Relaxed structures: HfGe2 on ZnSe(001)

The contact is strained to fit the semiconductor's face, in one or more orientations, and the learned potential PET-MAD chose the terminations. DFT then relaxed each cell, with the semiconductor's middle held.

A periodic cell with two interfaces (Ge31Hf20Se38Zn31), relaxed in r2SCAN:
120
Lattice="8.0145 0 0 0 8.0145 0 -3.1601 3.8963 39.4884" pbc="T T T"
Se 0 2.004 0
Se 4.007 2.004 0
Se 0 6.011 0
Se 4.007 6.011 0
Zn 2.004 2.004 1.417
Zn 6.011 2.004 1.417
Zn 2.004 6.011 1.417
Zn 6.011 6.011 1.417
Se 2.004 4.007 2.834
Se 6.011 4.007 2.834
Se 2.004 8.014 2.834
Se 6.011 8.014 2.834
Zn 0 4.007 4.25
Zn 4.007 4.007 4.25
Zn 0 8.015 4.25
Zn 4.007 8.014 4.25
Se 0.014 6.015 5.641
Se 0.009 2.005 5.659
Se 3.996 2.01 5.69
Se 3.969 6.01 5.678
Zn 6.009 5.887 7.006
Zn 1.982 2.118 7.106
Zn 6.029 2.068 7.076
Zn 1.97 5.906 7.109
Se 6.055 7.941 8.397
Se 6.267 4.031 8.534
Se 1.895 8.027 8.536
Se 1.832 4.033 8.636
Zn 4.069 3.82 9.221
Zn 4.027 8.463 9.493
Zn -0.045 8.76 9.843
Se 4.105 2.198 11.123
Zn 6.711 1.888 11.471
Se 0.24 3.573 13.162
Se 3.436 5.154 13.188
Se 6.652 6.717 13.164
Se 1.842 8.302 13.191
Ge 5.053 1.914 13.512
Hf 2.614 2.741 14.314
Hf 1.03 5.955 14.348
Hf -0.525 9.113 14.325
Hf 5.843 4.376 14.351
Hf 4.219 7.496 14.359
Ge 1.029 1.934 16.486
Ge 6.641 2.726 16.472
Ge 4.229 3.535 16.484
Ge 1.834 4.336 16.494
Ge -0.566 5.131 16.503
Ge 5.038 5.94 16.511
Ge 2.631 6.741 16.515
Ge 0.225 7.534 16.503
Ge 5.843 8.343 16.475
Ge 3.43 9.146 16.484
Hf 5.034 1.935 18.667
Hf 0.229 3.53 18.689
Hf 3.436 5.136 18.687
Hf -1.377 6.736 18.7
Hf 1.824 8.347 18.682
Ge 2.634 2.733 19.545
Ge 5.836 4.33 19.544
Ge 1.031 5.937 19.547
Ge 4.231 7.547 19.544
Ge -0.582 9.145 19.541
Ge 4.234 3.532 21.283
Ge -0.574 5.136 21.279
Ge 2.63 6.742 21.281
Ge 5.834 8.346 21.283
Ge 1.026 9.947 21.275
Hf -1.374 2.731 22.146
Hf 1.83 4.331 22.147
Hf 5.035 5.939 22.135
Hf 0.226 7.546 22.146
Hf 3.426 9.148 22.151
Ge 2.621 2.734 24.345
Ge 0.229 3.523 24.339
Ge 5.834 4.332 24.339
Ge 3.433 5.144 24.342
Ge 1.033 5.944 24.322
Ge -1.379 6.737 24.326
Ge 4.23 7.54 24.348
Ge -0.568 9.145 24.342
Ge 5.031 9.945 24.334
Ge 1.827 8.351 24.353
Hf -0.554 5.134 26.445
Hf 4.202 3.54 26.465
Hf 2.612 6.744 26.478
Hf 5.853 8.333 26.455
Hf 1.026 9.952 26.558
Se -1.421 2.721 27.569
Se 1.817 4.377 27.616
Se 0.217 7.498 27.625
Se 3.449 9.168 27.636
Se 5.104 5.935 27.719
Zn -0.111 10.004 29.655
Zn -1.471 5.992 29.955
Zn 2.381 9.809 30.039
Se 2.921 3.961 30.901
Se 2.781 7.638 30.929
Se -1.09 3.915 31.025
Se -1.226 8.094 30.995
Zn 4.788 3.849 32.407
Zn 1.01 3.957 32.403
Zn 0.878 7.875 32.405
Zn 4.677 7.936 32.394
Se 4.862 5.897 33.805
Se 0.845 9.92 33.802
Se 4.853 9.896 33.844
Se 0.845 5.909 33.857
Zn -1.157 5.9 35.238
Zn 2.851 5.9 35.238
Zn -1.157 9.907 35.238
Zn 2.851 9.907 35.238
Se -1.157 3.896 36.655
Se 2.851 3.896 36.655
Se -1.157 7.904 36.655
Se 2.851 7.904 36.655
Zn 0.847 3.896 38.072
Zn 4.854 3.896 38.072
Zn 0.847 7.904 38.072
Zn 4.854 7.904 38.072

A periodic cell with two interfaces (Ge40Hf24Se36Zn32), relaxed in r2SCAN:
132
Lattice="8.0145 0 0 0 8.0145 0 -4.003 2.0072 43.7657" pbc="T T T"
Se 0 2.004 0
Se 4.007 2.004 0
Se 0 6.011 0
Se 4.007 6.011 0
Zn 2.004 2.004 1.417
Zn 6.011 2.004 1.417
Zn 2.004 6.011 1.417
Zn 6.011 6.011 1.417
Se 2.004 4.007 2.834
Se 6.011 4.007 2.834
Se 2.004 8.014 2.834
Se 6.011 8.014 2.834
Zn 0 4.007 4.25
Zn 4.007 4.007 4.25
Zn 0 8.015 4.25
Zn 4.007 8.014 4.25
Se -0.001 2.004 5.667
Se 4.007 2.004 5.667
Se -0.001 6.011 5.667
Se 4.007 6.011 5.667
Zn 2.003 2.004 7.082
Zn 6.01 2.004 7.083
Zn 2.003 6.012 7.082
Zn 6.01 6.012 7.083
Se 2.003 4.008 8.501
Se 6.01 4.008 8.501
Se 2.003 8.015 8.501
Se 6.01 8.015 8.501
Zn 0 4.008 9.916
Zn 4.007 4.008 9.916
Zn 0 8.015 9.916
Zn 4.007 8.015 9.916
Se -0.001 2.004 11.334
Se 4.006 2.004 11.334
Se -0.001 6.012 11.334
Se 4.006 6.012 11.334
Hf 2.002 2.003 13.344
Hf 6.01 2.003 13.344
Hf 2.002 6.01 13.344
Hf 6.009 6.01 13.344
Ge -0.002 4.007 13.789
Ge 4.005 4.007 13.789
Ge -0.002 8.014 13.789
Ge 4.005 8.014 13.789
Ge 2.001 4.007 15.626
Ge 6.008 4.007 15.625
Ge 2.001 8.014 15.626
Ge 6.008 8.014 15.625
Hf -0.003 2.003 16.177
Hf 4.004 2.003 16.177
Hf -0.003 6.011 16.177
Hf 4.004 6.011 16.177
Ge 2.001 2.004 18.305
Ge 6.008 2.004 18.305
Ge -0.002 4.008 18.318
Ge 4.005 4.008 18.318
Ge 2.001 6.011 18.305
Ge 6.008 6.011 18.305
Ge -0.002 8.015 18.318
Ge 4.005 8.015 18.318
Hf 2.001 4.008 20.415
Hf 6.009 4.008 20.415
Hf 2.001 8.015 20.415
Hf 6.009 8.015 20.415
Ge -0.003 2.004 20.972
Ge 4.005 2.004 20.972
Ge -0.003 6.012 20.972
Ge 4.005 6.012 20.972
Ge -2.006 2.005 22.766
Ge 2.001 2.005 22.765
Ge -2.006 6.012 22.766
Ge 2.001 6.012 22.765
Hf -0.004 4.008 23.3
Hf 4.005 4.008 23.3
Hf -0.004 8.016 23.3
Hf 4.005 8.016 23.3
Ge -0.003 2.005 25.419
Ge 4.006 2.005 25.419
Ge -2.005 4.009 25.413
Ge 2.002 4.009 25.41
Ge -0.003 6.012 25.419
Ge 4.006 6.012 25.419
Ge -2.005 8.016 25.413
Ge 2.002 8.016 25.41
Hf -2.008 2.005 27.506
Hf 1.999 2.005 27.5
Hf -2.008 6.013 27.506
Hf 1.999 6.013 27.5
Ge 0.002 4.009 28.126
Ge 4.002 4.009 28.126
Ge 0.002 8.016 28.126
Ge 4.002 8.016 28.126
Ge -1.999 4.009 29.936
Ge 2.008 4.009 29.95
Ge -1.999 8.016 29.936
Ge 2.008 8.016 29.95
Hf 0.02 2.006 30.394
Hf 4 2.006 30.393
Hf 0.019 6.013 30.394
Hf 3.999 6.013 30.393
Se 0.005 4.01 32.431
Se 4.011 4.01 32.43
Se 0.005 8.017 32.431
Se 4.011 8.017 32.43
Zn -1.999 4.012 33.852
Zn 2.008 4.012 33.853
Zn -1.999 8.019 33.852
Zn 2.008 8.019 33.853
Se -1.999 2.008 35.268
Se 2.008 2.009 35.268
Se -1.999 6.016 35.268
Se 2.008 6.016 35.268
Zn 0.005 2.008 36.683
Zn 4.012 2.008 36.683
Zn 0.005 6.015 36.683
Zn 4.012 6.016 36.683
Se 0.004 4.012 38.102
Se 4.012 4.012 38.102
Se 0.004 8.019 38.101
Se 4.012 8.019 38.101
Zn -1.999 4.011 39.515
Zn 2.008 4.011 39.515
Zn -1.999 8.018 39.515
Zn 2.008 8.018 39.515
Se -1.999 2.007 40.932
Se 2.008 2.007 40.932
Se -1.999 6.015 40.932
Se 2.008 6.015 40.932
Zn 0.004 2.007 42.349
Zn 4.012 2.007 42.349
Zn 0.004 6.015 42.349
Zn 4.012 6.015 42.349
